Relaxed structures: LaAu4

In LaAu4, a fraction x of the Au atoms was replaced by Pt. Every composition used one cell of 5 atoms with 4 of these sites, and the atoms and the lattice relaxed.

LaAu4 (I4/mmm), relaxed in MS-B86bl (VASP):
{"group": "I4/mmm", "cell": {"a": 6.597, "c": 4.891}, "sites": [["Au", "8j", 0, 0.299, 0.5], ["La", "2a", 0, 0, 0]]}

LaAu4 (I4/mmm), relaxed in HSE06 (our DFT code):
{"group": "I4/mmm", "cell": {"a": 6.673, "c": 4.897}, "sites": [["Au", "8j", 0, 0.2988, 0.5], ["La", "2a", 0, 0, 0]]}

LaAu4 (I4/mmm), relaxed in vdW-DF (SIESTA):
{"group": "I4/mmm", "cell": {"a": 6.874, "c": 4.93}, "sites": [["Au", "8j", 0, 0.2977, 0.5], ["La", "2a", 0, 0, 0]]}

LaPtAu3 (Imm2), unstable to distortion according to a learned potential, relaxed in r2SCAN (our DFT code):
{"group": "Imm2", "cell": {"a": 4.946, "b": 6.686, "c": 6.384}, "sites": [["Au", "2b", 0, 0.5, 0.1977], ["Au", "4d", 0, 0.198, 0.5], ["La", "2a", 0, 0, 0.0128], ["Pt", "2b", 0, 0.5, 0.7896]]}

LaPtAu3 (Imm2), unstable to distortion according to a learned potential, relaxed in HSE06 (our DFT code):
{"group": "Imm2", "cell": {"a": 4.942, "b": 6.757, "c": 6.335}, "sites": [["Au", "2b", 0, 0.5, 0.1993], ["Au", "4d", 0, 0.1965, 0.4999], ["La", "2a", 0, 0, 0.0132], ["Pt", "2b", 0, 0.5, 0.7877]]}

LaPt2Au2 (Immm), unstable to distortion according to a learned potential, relaxed in r2SCAN (our DFT code):
{"group": "Immm", "cell": {"a": 4.921, "b": 6.063, "c": 6.865}, "sites": [["Au", "4j", 0, 0.5, 0.1928], ["La", "2a", 0, 0, 0], ["Pt", "4h", 0, 0.2108, 0.5]]}

LaPt2Au2 (Immm), unstable to distortion according to a learned potential, relaxed in MS-B86bl (VASP):
{"group": "Immm", "cell": {"a": 4.873, "b": 6.053, "c": 6.798}, "sites": [["Au", "4j", 0, 0.5, 0.1933], ["La", "2a", 0, 0, 0], ["Pt", "4h", 0, 0.2093, 0.5]]}

LaPt2Au2 (Immm), unstable to distortion according to a learned potential, relaxed in HSE06 (our DFT code):
{"group": "Immm", "cell": {"a": 4.892, "b": 6.061, "c": 6.908}, "sites": [["Au", "4j", 0, 0.5, 0.1924], ["La", "2a", 0, 0, 0], ["Pt", "4h", 0, 0.2118, 0.5]]}

LaPt2Au2 (Immm), unstable to distortion according to a learned potential, relaxed in vdW-DF (SIESTA):
{"group": "Immm", "cell": {"a": 5.002, "b": 6.165, "c": 7.118}, "sites": [["Au", "4j", 0, 0.5, 0.1935], ["La", "2a", 0, 0, 0], ["Pt", "4h", 0, 0.2119, 0.5]]}

LaPt3Au (Imm2), unstable to distortion according to a learned potential, relaxed in r2SCAN (our DFT code):
{"group": "Imm2", "cell": {"a": 4.732, "b": 6.344, "c": 6.6}, "sites": [["Au", "2b", 0, 0.5, 0.8049], ["La", "2a", 0, 0, 0.9926], ["Pt", "2b", 0, 0.5, 0.2009], ["Pt", "4d", 0, 0.2017, 0.5008]]}

LaPt3Au (Imm2), unstable to distortion according to a learned potential, relaxed in HSE06 (our DFT code):
{"group": "Imm2", "cell": {"a": 4.653, "b": 6.353, "c": 6.67}, "sites": [["Au", "2b", 0, 0.5, 0.8062], ["La", "2a", 0, 0, 0.9903], ["Pt", "2b", 0, 0.5, 0.1994], ["Pt", "4d", 0, 0.2027, 0.502]]}

LaPt4 (I4/mmm), relaxed in MS-B86bl (VASP):
{"group": "I4/mmm", "cell": {"a": 6.401, "c": 4.574}, "sites": [["La", "2a", 0, 0, 0], ["Pt", "8j", 0, 0.3024, 0.5]]}

LaPt4 (I4/mmm), relaxed in HSE06 (our DFT code):
{"group": "I4/mmm", "cell": {"a": 6.468, "c": 4.546}, "sites": [["La", "2a", 0, 0, 0], ["Pt", "8j", 0, 0.3017, 0.5]]}

LaPt4 (I4/mmm), relaxed in vdW-DF (SIESTA):
{"group": "I4/mmm", "cell": {"a": 6.553, "c": 4.782}, "sites": [["La", "2a", 0, 0, 0], ["Pt", "8j", 0, 0.3008, 0.5]]}
